Relaxed structures: Fm-3m ZrN(100) on P4/mmm FeNi(001)

5 cells of ZrN(100) on 9 of FeNi(001), with [031] along [100]; the film is strained by +3.5% and +3.5% in the plane and −1.1% along its normal. The learned potential PET-MAD placed the film on the substrate, for up to three pairs of terminations. DFT then relaxed up to 6 Å on each side of the interface, with the rest of the substrate held and the rest of the film rigid, and the same atoms of each slab alone.

The interface (36 Fe, 30 N, 36 Ni and 30 Zr atoms), relaxed in r2SCAN+rVV10:
132
Lattice="7.4938 0 0 0 7.4938 0 0 0 40.32" pbc="T T F"
Ni 0 0 7.144
Ni 2.498 0 7.144
Ni 4.996 0 7.144
Ni 0 2.498 7.144
Ni 2.498 2.498 7.144
Ni 4.996 2.498 7.144
Ni 0 4.996 7.144
Ni 2.498 4.996 7.144
Ni 4.996 4.996 7.144
Fe 1.249 1.249 8.912
Fe 3.747 1.249 8.912
Fe 6.245 1.249 8.912
Fe 1.249 3.747 8.912
Fe 3.747 3.747 8.912
Fe 6.245 3.747 8.912
Fe 1.249 6.245 8.912
Fe 3.747 6.245 8.912
Fe 6.245 6.245 8.912
Ni 0 0 10.679
Ni 2.498 0 10.679
Ni 4.996 0 10.679
Ni 0 2.498 10.679
Ni 2.498 2.498 10.679
Ni 4.996 2.498 10.679
Ni 0 4.996 10.679
Ni 2.498 4.996 10.679
Ni 4.996 4.996 10.679
Fe 1.249 1.249 12.447
Fe 3.747 1.249 12.447
Fe 6.245 1.249 12.447
Fe 1.249 3.747 12.447
Fe 3.747 3.747 12.447
Fe 6.245 3.747 12.447
Fe 1.249 6.245 12.447
Fe 3.747 6.245 12.447
Fe 6.245 6.245 12.447
Ni 0 0 14.215
Ni 2.498 0 14.215
Ni 4.996 0 14.215
Ni 0 2.498 14.215
Ni 2.498 2.498 14.215
Ni 4.996 2.498 14.215
Ni 0 4.996 14.215
Ni 2.498 4.996 14.215
Ni 4.996 4.996 14.215
Fe 3.728 1.232 15.947
Fe 6.264 1.265 15.946
Fe 1.265 3.729 15.946
Fe 1.232 6.264 15.948
Fe 1.248 1.249 15.985
Fe 3.766 3.716 15.984
Fe 6.276 3.767 15.985
Fe 3.716 6.226 15.985
Fe 6.226 6.276 15.985
Ni 4.997 4.996 17.71
Ni 4.836 0.081 17.764
Ni 7.366 0.116 17.797
Ni 2.623 2.385 17.792
Ni 5.157 2.414 17.762
Ni 0.114 2.626 17.792
Ni 2.417 4.837 17.762
Ni 0.083 5.158 17.767
Ni 2.382 7.369 17.795
Fe 1.248 1.254 19.278
Fe 3.981 3.535 19.322
Fe 6.453 3.98 19.326
Fe 3.538 6.013 19.328
Fe 6.007 6.453 19.331
Fe 3.642 0.846 19.974
Fe 6.347 1.659 19.975
Fe 1.653 3.652 19.975
Fe 0.846 6.357 19.975
Zr 1.248 1.26 21.922
Zr 4.297 2.811 21.949
Zr 7.191 4.312 21.95
N 3.513 0.578 22.017
N 6.474 1.941 22.017
N 1.929 3.527 22.017
Zr 2.796 5.703 21.954
N 0.566 6.487 22.017
Zr 5.689 7.206 21.954
N 4.994 5.009 22.141
Zr 3.494 0.517 24.233
N 1.247 1.261 24.186
Zr 6.494 2.007 24.231
N 4.235 2.759 24.206
Zr 1.992 3.508 24.232
N 7.243 4.25 24.207
N 2.744 5.767 24.208
Zr 0.501 6.508 24.232
N 5.752 7.258 24.208
Zr 4.994 5.007 24.285
N 3.495 0.512 26.512
Zr 1.247 1.261 26.512
N 6.492 2.011 26.512
Zr 4.244 2.76 26.512
N 1.996 3.51 26.512
Zr 7.242 4.259 26.512
N 4.994 5.008 26.512
Zr 2.745 5.758 26.512
N 0.497 6.507 26.512
Zr 5.743 7.256 26.512
Zr 3.495 0.512 28.778
N 1.247 1.261 28.778
Zr 6.492 2.011 28.778
N 4.244 2.76 28.778
Zr 1.996 3.51 28.778
N 7.242 4.259 28.778
Zr 4.994 5.008 28.778
N 2.745 5.758 28.778
Zr 0.497 6.507 28.778
N 5.743 7.256 28.778
Zr 1.246 1.26 31.032
Zr 4.243 2.759 31.032
Zr 7.241 4.257 31.032
Zr 2.744 5.756 31.032
Zr 5.742 7.255 31.032
N 3.495 0.511 31.068
N 6.492 2.01 31.068
N 1.996 3.508 31.068
N 4.994 5.007 31.068
N 0.497 6.506 31.068
Zr 3.495 0.511 33.191
Zr 6.492 2.01 33.191
Zr 1.996 3.509 33.191
Zr 4.993 5.008 33.191
Zr 0.497 6.506 33.191
N 1.248 1.261 33.359
N 4.245 2.76 33.359
N 7.243 4.259 33.359
N 2.747 5.757 33.359
N 5.744 7.256 33.359

The strained slab of Fm-3m ZrN(100) alone (30 N and 30 Zr atoms), relaxed in r2SCAN+rVV10:
60
Lattice="7.4938 0 0 0 7.4938 0 0 0 25.6" pbc="T T F"
N 3.494 0.519 7.12
N 6.492 2.017 7.12
N 1.996 3.516 7.12
N 4.993 5.015 7.12
N 0.497 6.514 7.12
Zr 1.246 1.268 7.256
Zr 4.244 2.767 7.256
Zr 7.241 4.265 7.256
Zr 2.745 5.764 7.256
Zr 5.742 7.263 7.256
Zr 3.494 0.519 9.436
N 1.246 1.268 9.365
Zr 6.492 2.017 9.436
N 4.244 2.767 9.365
Zr 1.996 3.516 9.436
N 7.241 4.266 9.365
Zr 4.993 5.015 9.436
N 2.745 5.764 9.365
Zr 0.497 6.514 9.436
N 5.742 7.263 9.365
N 3.494 0.519 11.667
Zr 1.246 1.268 11.667
N 6.492 2.017 11.667
Zr 4.244 2.767 11.667
N 1.995 3.516 11.667
Zr 7.241 4.266 11.667
N 4.993 5.015 11.667
Zr 2.745 5.764 11.667
N 0.497 6.514 11.667
Zr 5.742 7.263 11.667
Zr 3.494 0.519 13.933
N 1.246 1.268 13.933
Zr 6.492 2.017 13.933
N 4.244 2.767 13.933
Zr 1.995 3.516 13.933
N 7.241 4.266 13.933
Zr 4.993 5.015 13.933
N 2.745 5.764 13.933
Zr 0.497 6.514 13.933
N 5.742 7.263 13.933
N 3.494 0.517 16.222
Zr 1.245 1.266 16.187
N 6.492 2.016 16.222
Zr 4.242 2.765 16.187
N 1.995 3.515 16.222
Zr 7.24 4.264 16.187
N 4.993 5.014 16.222
Zr 2.744 5.763 16.187
N 0.496 6.513 16.222
Zr 5.741 7.262 16.187
Zr 3.494 0.518 18.345
Zr 6.491 2.017 18.345
Zr 1.995 3.515 18.345
Zr 4.993 5.014 18.345
Zr 0.496 6.513 18.345
N 1.247 1.268 18.513
N 4.245 2.767 18.513
N 7.242 4.265 18.513
N 2.746 5.764 18.513
N 5.743 7.263 18.513

The interface (36 Fe, 30 N, 36 Ni and 30 Zr atoms), relaxed in r2SCAN+rVV10:
132
Lattice="7.4938 0 0 0 7.4938 0 0 0 40.32" pbc="T T F"
Fe 1.249 1.249 7.14
Fe 3.747 1.249 7.14
Fe 6.245 1.249 7.14
Fe 1.249 3.747 7.14
Fe 3.747 3.747 7.14
Fe 6.245 3.747 7.14
Fe 1.249 6.245 7.14
Fe 3.747 6.245 7.14
Fe 6.245 6.245 7.14
Ni 0 0 8.908
Ni 2.498 0 8.908
Ni 4.996 0 8.908
Ni 0 2.498 8.908
Ni 2.498 2.498 8.908
Ni 4.996 2.498 8.908
Ni 0 4.996 8.908
Ni 2.498 4.996 8.908
Ni 4.996 4.996 8.908
Fe 1.249 1.249 10.676
Fe 3.747 1.249 10.676
Fe 6.245 1.249 10.676
Fe 1.249 3.747 10.676
Fe 3.747 3.747 10.676
Fe 6.245 3.747 10.676
Fe 1.249 6.245 10.676
Fe 3.747 6.245 10.676
Fe 6.245 6.245 10.676
Ni 0 0 12.443
Ni 2.498 0 12.443
Ni 4.996 0 12.443
Ni 0 2.498 12.443
Ni 2.498 2.498 12.443
Ni 4.996 2.498 12.443
Ni 0 4.996 12.443
Ni 2.498 4.996 12.443
Ni 4.996 4.996 12.443
Fe 1.249 1.249 14.211
Fe 3.747 1.249 14.211
Fe 6.245 1.249 14.211
Fe 1.249 3.747 14.211
Fe 3.747 3.747 14.211
Fe 6.245 3.747 14.211
Fe 1.249 6.245 14.211
Fe 3.747 6.245 14.211
Fe 6.245 6.245 14.211
Ni 0.011 0.005 15.996
Ni 5.014 0.019 15.975
Ni 0.018 2.506 15.967
Ni 2.517 2.48 15.983
Ni 5.024 2.503 15.986
Ni 2.496 4.992 15.992
Ni 5.006 5.012 15.989
Ni 7.485 5.003 15.973
Ni 2.52 7.483 15.971
Fe 3.768 3.724 17.65
Fe 1.348 1.226 17.72
Fe 6.303 1.34 17.746
Fe 1.192 3.719 17.746
Fe 1.245 6.198 17.729
Fe 3.821 1.183 17.8
Fe 6.324 3.798 17.792
Fe 3.758 6.312 17.752
Fe 6.206 6.286 17.759
Ni 0.081 0.028 19.256
Ni 2.489 4.911 19.31
Ni 2.598 2.463 19.38
Ni 5.052 2.611 19.419
Ni 4.92 5.047 19.391
Ni 0.229 2.464 19.698
Ni 5.21 0.235 19.766
Ni 7.354 5.112 19.784
Ni 2.566 7.291 19.774
Zr 0.314 0.103 21.65
Zr 3.373 1.582 21.649
Zr 1.777 4.471 21.638
N 0.962 2.338 21.739
Zr 6.241 3.162 21.682
Zr 4.703 6.056 21.693
N 5.5 0.747 21.761
N 4.057 3.837 21.844
N 7.085 5.302 21.776
N 2.533 6.881 21.767
N 0.29 0.08 23.919
N 3.292 1.576 23.931
N 6.29 3.075 23.94
N 1.79 4.577 23.926
N 4.792 6.078 23.944
Zr 5.544 0.828 23.964
Zr 1.044 2.323 23.972
Zr 4.025 3.82 24.003
Zr 7.052 5.329 23.963
Zr 2.531 6.831 23.965
Zr 0.294 0.08 26.244
N 5.54 0.83 26.244
Zr 3.292 1.579 26.244
N 1.044 2.328 26.244
Zr 6.289 3.078 26.244
N 4.041 3.827 26.244
Zr 1.793 4.576 26.244
N 7.039 5.326 26.244
Zr 4.79 6.075 26.244
N 2.542 6.824 26.244
N 0.294 0.08 28.51
Zr 5.54 0.83 28.51
N 3.292 1.579 28.51
Zr 1.044 2.328 28.51
N 6.289 3.078 28.51
Zr 4.041 3.827 28.51
N 1.793 4.576 28.51
Zr 7.039 5.326 28.51
N 4.79 6.075 28.51
Zr 2.542 6.824 28.51
Zr 0.293 0.079 30.764
N 5.54 0.828 30.8
Zr 3.291 1.577 30.764
N 1.043 2.327 30.8
Zr 6.288 3.076 30.764
N 4.041 3.826 30.8
Zr 1.792 4.575 30.764
N 7.038 5.325 30.8
Zr 4.789 6.074 30.764
N 2.542 6.823 30.8
Zr 5.54 0.829 32.923
Zr 1.043 2.328 32.923
Zr 4.041 3.826 32.923
Zr 7.038 5.325 32.923
Zr 2.542 6.824 32.923
N 0.295 0.08 33.091
N 3.293 1.579 33.091
N 6.29 3.077 33.091
N 1.794 4.576 33.091
N 4.792 6.075 33.091
